Relaxed structures: Fm-3m BaO(100) on Pm-3m LaAlO3(100)

4 cells of BaO(100) on 4 of LaAlO3(100), with [01-1] along [010]; the film is strained by −3.2% and −3.2% in the plane and +2.6% along its normal. The learned potential PET-MAD placed the film on the substrate, for up to three pairs of terminations. DFT then relaxed up to 6 Å on each side of the interface, with the rest of the substrate held and the rest of the film rigid, and the same atoms of each slab alone.

The interface (20 Al, 28 Ba, 20 La and 88 O atoms), relaxed in r2SCAN+rVV10:
156
Lattice="7.5497 0 0 0 7.5497 0 0 0 50.4" pbc="T T F"
O 5.663 3.775 6.555
La 3.934 3.773 7.848
La 7.397 3.777 7.846
O 1.887 1.883 7.86
O 1.878 5.673 7.861
O 5.656 1.515 8.009
O 5.662 6.032 8.01
La 3.807 -0.001 8.128
La 7.521 7.549 8.128
O 5.663 3.773 9.64
O 1.889 0 9.826
O 0 1.873 9.841
Al 1.887 1.929 9.791
O 3.774 1.874 9.844
Al 1.886 5.62 9.792
O 0 5.674 9.846
O 3.774 5.673 9.842
Al 5.662 1.863 9.87
O 1.887 3.775 9.926
Al 5.662 5.685 9.871
O 5.662 7.548 10.132
O 1.886 1.855 11.74
O 5.664 2.01 11.742
La 0.015 3.777 11.733
La 3.756 3.777 11.732
O 5.661 5.537 11.741
O 1.888 5.694 11.741
La 0.033 0.003 11.764
La 3.739 0.002 11.763
O 1.887 0 13.629
O 5.662 0 13.629
O 0 1.887 13.629
Al 1.887 1.887 13.629
O 3.775 1.887 13.629
Al 5.662 1.887 13.629
O 1.887 3.775 13.629
O 5.662 3.775 13.629
O 0 5.662 13.629
Al 1.887 5.662 13.629
O 3.775 5.662 13.629
Al 5.662 5.662 13.629
La 0 0 15.516
La 3.775 0 15.516
O 1.887 1.887 15.516
O 5.662 1.887 15.516
La 0 3.775 15.516
La 3.775 3.775 15.516
O 1.887 5.662 15.516
O 5.662 5.662 15.516
O 1.887 0 17.404
O 5.662 0 17.404
O 0 1.887 17.404
Al 1.887 1.887 17.404
O 3.775 1.887 17.404
Al 5.662 1.887 17.404
O 1.887 3.775 17.404
O 5.662 3.775 17.404
O 0 5.662 17.404
Al 1.887 5.662 17.404
O 3.775 5.662 17.404
Al 5.662 5.662 17.404
La 0 0 19.291
La 3.775 0 19.291
O 1.887 1.887 19.291
O 5.662 1.887 19.291
La 0 3.775 19.291
La 3.775 3.775 19.291
O 1.887 5.662 19.291
O 5.662 5.662 19.291
O 1.886 0 21.142
O 5.661 3.775 21.079
Al 1.887 1.875 21.169
O 3.778 1.872 21.179
Al 5.662 1.917 21.204
O 7.546 1.875 21.178
O 1.889 3.775 21.187
Al 5.662 5.633 21.204
Al 1.887 5.675 21.169
O 3.778 5.678 21.179
O 7.546 5.675 21.178
O 5.664 0.001 21.327
La 0.072 3.775 23.047
La 3.703 3.775 23.047
La 0.062 0 23.073
La 3.713 0 23.073
O 1.888 1.84 23.057
O 5.663 2.139 23.137
O 5.663 5.41 23.137
O 1.888 5.71 23.057
O 5.662 0 24.781
O 1.888 0 24.912
O 3.823 1.985 24.894
O 7.502 1.984 24.894
O 1.887 3.775 24.879
O 3.823 5.565 24.894
O 7.502 5.566 24.894
Al 5.663 1.748 24.988
Al 1.888 1.911 25.025
Al 1.888 5.639 25.025
Al 5.663 5.802 24.988
O 5.663 1.989 26.832
O 5.663 5.562 26.833
Ba 0.016 0 26.92
Ba 3.76 0 26.92
O 1.888 1.859 26.966
Ba 0.056 3.775 26.965
Ba 3.72 3.775 26.965
O 1.888 5.691 26.966
Ba 5.664 1.896 29.737
Ba 5.664 5.655 29.734
O 3.8 0.001 29.773
O 7.528 0.001 29.773
Ba 1.889 1.879 29.757
O 0.009 3.776 29.813
O 3.769 3.775 29.814
Ba 1.889 5.672 29.758
Ba 0.002 0 32.57
Ba 3.777 0 32.57
O 1.889 1.888 32.57
O 5.664 1.888 32.57
Ba 0.002 3.775 32.57
Ba 3.777 3.775 32.57
O 1.889 5.663 32.57
O 5.664 5.663 32.57
O 0.002 0 35.399
O 3.777 0 35.399
Ba 1.889 1.888 35.399
Ba 5.664 1.888 35.399
O 0.002 3.775 35.399
O 3.777 3.775 35.399
Ba 1.889 5.663 35.399
Ba 5.664 5.663 35.399
Ba 0.002 0 38.228
Ba 3.777 0 38.228
O 1.889 1.888 38.228
O 5.664 1.888 38.228
Ba 0.002 3.775 38.228
Ba 3.777 3.775 38.228
O 1.889 5.663 38.228
O 5.664 5.663 38.228
O 0.001 0.005 41.138
O 3.775 0.005 41.138
Ba 1.89 1.889 41.073
Ba 5.665 1.889 41.073
O 0.001 3.78 41.138
O 3.775 3.78 41.138
Ba 1.89 5.664 41.073
Ba 5.665 5.664 41.073
O 1.889 1.883 43.706
O 5.663 1.883 43.706
O 1.889 5.658 43.706
O 5.663 5.658 43.706
Ba 0.003 3.773 43.889
Ba 3.778 3.773 43.889
Ba 0.003 7.548 43.889
Ba 3.778 7.548 43.889

The strained slab of Fm-3m BaO(100) alone (28 Ba and 28 O atoms), relaxed in r2SCAN+rVV10:
56
Lattice="7.5497 0 0 0 7.5497 0 0 0 30.24" pbc="T T F"
Ba 0.006 3.773 6.643
Ba 3.78 3.773 6.643
Ba 0.006 7.548 6.643
Ba 3.78 7.548 6.643
O 1.893 1.885 6.814
O 5.667 1.885 6.814
O 1.892 5.66 6.814
O 5.667 5.66 6.814
O 0.006 3.774 9.342
O 3.781 3.774 9.344
O 0.006 7.549 9.345
O 3.78 7.549 9.344
Ba 1.893 1.886 9.451
Ba 5.668 1.886 9.451
Ba 1.893 5.661 9.451
Ba 5.668 5.661 9.451
O 1.893 1.886 12.292
O 5.668 1.886 12.292
Ba 0.006 3.774 12.292
Ba 3.781 3.774 12.292
O 1.893 5.661 12.292
O 5.668 5.661 12.292
Ba 0.006 7.549 12.292
Ba 3.781 7.549 12.292
Ba 1.893 1.886 15.121
Ba 5.668 1.886 15.121
O 0.006 3.774 15.121
O 3.781 3.774 15.121
Ba 1.893 5.661 15.121
Ba 5.668 5.661 15.121
O 0.006 7.549 15.121
O 3.781 7.549 15.121
O 1.893 1.886 17.95
O 5.668 1.886 17.95
Ba 0.006 3.774 17.95
Ba 3.781 3.774 17.95
O 1.893 5.661 17.95
O 5.668 5.661 17.95
Ba 0.006 7.549 17.95
Ba 3.781 7.549 17.95
Ba 1.894 1.888 20.795
Ba 5.669 1.888 20.795
Ba 1.894 5.663 20.795
Ba 5.669 5.663 20.795
O 0.005 0.004 20.86
O 3.78 0.004 20.86
O 0.005 3.778 20.86
O 3.78 3.778 20.86
O 1.893 1.881 23.428
O 5.667 1.881 23.428
O 1.893 5.656 23.428
O 5.667 5.656 23.428
Ba 0.007 3.772 23.611
Ba 3.782 3.772 23.611
Ba 0.007 7.547 23.611
Ba 3.782 7.547 23.611

The interface (20 Al, 28 Ba, 20 La and 88 O atoms), relaxed in r2SCAN+rVV10:
156
Lattice="7.5497 0 0 0 7.5497 0 0 0 50.4" pbc="T T F"
O 0.111 2.016 6.806
O 3.663 2.019 6.805
O 0.109 5.532 6.806
O 3.662 5.53 6.805
O 5.662 7.549 6.817
Al 5.663 1.917 6.86
O 5.663 3.774 6.906
Al 5.663 5.633 6.86
Al 1.887 1.713 6.965
Al 1.886 5.838 6.966
O 1.888 0 7.095
La 3.849 0.001 8.686
La 7.475 0.002 8.686
O 5.661 1.831 8.702
O 1.887 2.134 8.709
La 3.841 3.777 8.68
La 7.483 3.776 8.681
O 1.887 5.41 8.708
O 5.661 5.715 8.702
O 1.886 7.548 10.475
Al 1.888 1.913 10.592
O 3.782 1.868 10.59
Al 5.662 1.879 10.611
O 7.543 1.874 10.59
O 5.661 3.774 10.56
Al 1.888 5.634 10.592
O 3.781 5.678 10.589
Al 5.662 5.668 10.61
O 7.543 5.672 10.59
O 5.666 7.549 10.62
O 1.892 3.774 10.726
La 0 0 12.473
La 3.775 0 12.473
O 1.887 1.887 12.473
O 5.662 1.887 12.473
La 0 3.775 12.473
La 3.775 3.775 12.473
O 1.887 5.662 12.473
O 5.662 5.662 12.473
O 1.887 0 14.36
O 5.662 0 14.36
O 0 1.887 14.36
Al 1.887 1.887 14.36
O 3.775 1.887 14.36
Al 5.662 1.887 14.36
O 1.887 3.775 14.36
O 5.662 3.775 14.36
O 0 5.662 14.36
Al 1.887 5.662 14.36
O 3.775 5.662 14.36
Al 5.662 5.662 14.36
La 0 0 16.248
La 3.775 0 16.248
O 1.887 1.887 16.248
O 5.662 1.887 16.248
La 0 3.775 16.248
La 3.775 3.775 16.248
O 1.887 5.662 16.248
O 5.662 5.662 16.248
O 1.887 0 18.135
O 5.662 0 18.135
O 0 1.887 18.135
Al 1.887 1.887 18.135
O 3.775 1.887 18.135
Al 5.662 1.887 18.135
O 1.887 3.775 18.135
O 5.662 3.775 18.135
O 0 5.662 18.135
Al 1.887 5.662 18.135
O 3.775 5.662 18.135
Al 5.662 5.662 18.135
La 3.791 0 20.013
La 7.532 0.001 20.013
O 5.663 1.843 20.034
O 1.887 1.993 20.028
La 0.003 3.776 20.021
La 3.772 3.775 20.025
O 1.888 5.557 20.028
O 5.663 5.707 20.034
O 1.885 0.001 21.653
O 5.66 3.774 21.844
Al 1.889 1.854 21.916
O 3.779 1.902 21.937
O 7.545 1.906 21.939
O 3.778 5.647 21.938
O 7.545 5.644 21.939
Al 1.889 5.697 21.916
Al 5.66 1.909 21.951
Al 5.66 5.641 21.951
O 5.665 7.549 21.983
O 1.889 3.776 22.068
La 0.029 0.001 23.741
La 3.753 0.001 23.746
O 1.893 1.528 23.799
La 0.036 3.776 23.772
La 3.724 3.776 23.798
O 1.892 6.021 23.8
O 5.662 1.985 23.937
O 5.663 5.566 23.937
O 1.864 3.774 25.021
O 0.028 0.004 26.111
O 3.756 0.003 26.117
Ba 1.887 1.905 26.589
Ba 1.888 5.645 26.588
Ba 5.668 1.861 26.663
Ba 5.669 5.695 26.664
O 3.999 3.779 26.757
O 7.334 3.779 26.841
Ba 3.795 3.778 29.432
Ba 0.02 0.003 29.541
Ba 3.764 0.003 29.548
O 5.664 1.815 29.533
O 1.897 1.879 29.509
Ba 7.546 3.778 29.456
O 1.897 5.678 29.508
O 5.664 5.742 29.536
O 0.006 0.004 32.309
O 3.781 0.004 32.309
Ba 1.894 1.891 32.309
Ba 5.668 1.891 32.309
O 0.006 3.778 32.309
O 3.781 3.778 32.309
Ba 1.894 5.666 32.309
Ba 5.668 5.666 32.309
Ba 0.006 0.004 35.138
Ba 3.781 0.004 35.138
O 1.894 1.891 35.138
O 5.668 1.891 35.138
Ba 0.006 3.778 35.138
Ba 3.781 3.778 35.138
O 1.894 5.666 35.138
O 5.668 5.666 35.138
O 0.006 0.004 37.967
O 3.781 0.004 37.967
Ba 1.894 1.891 37.967
Ba 5.668 1.891 37.967
O 0.006 3.778 37.967
O 3.781 3.778 37.967
Ba 1.894 5.666 37.967
Ba 5.668 5.666 37.967
Ba 0.007 0.005 40.812
Ba 3.782 0.005 40.812
Ba 0.007 3.78 40.812
Ba 3.782 3.78 40.812
O 1.892 1.896 40.877
O 5.667 1.896 40.877
O 1.892 5.671 40.877
O 5.667 5.671 40.877
O 0.005 3.774 43.446
O 3.78 3.774 43.446
O 0.005 7.548 43.446
O 3.78 7.548 43.446
Ba 1.895 1.889 43.628
Ba 5.67 1.889 43.628
Ba 1.895 5.664 43.628
Ba 5.67 5.664 43.628
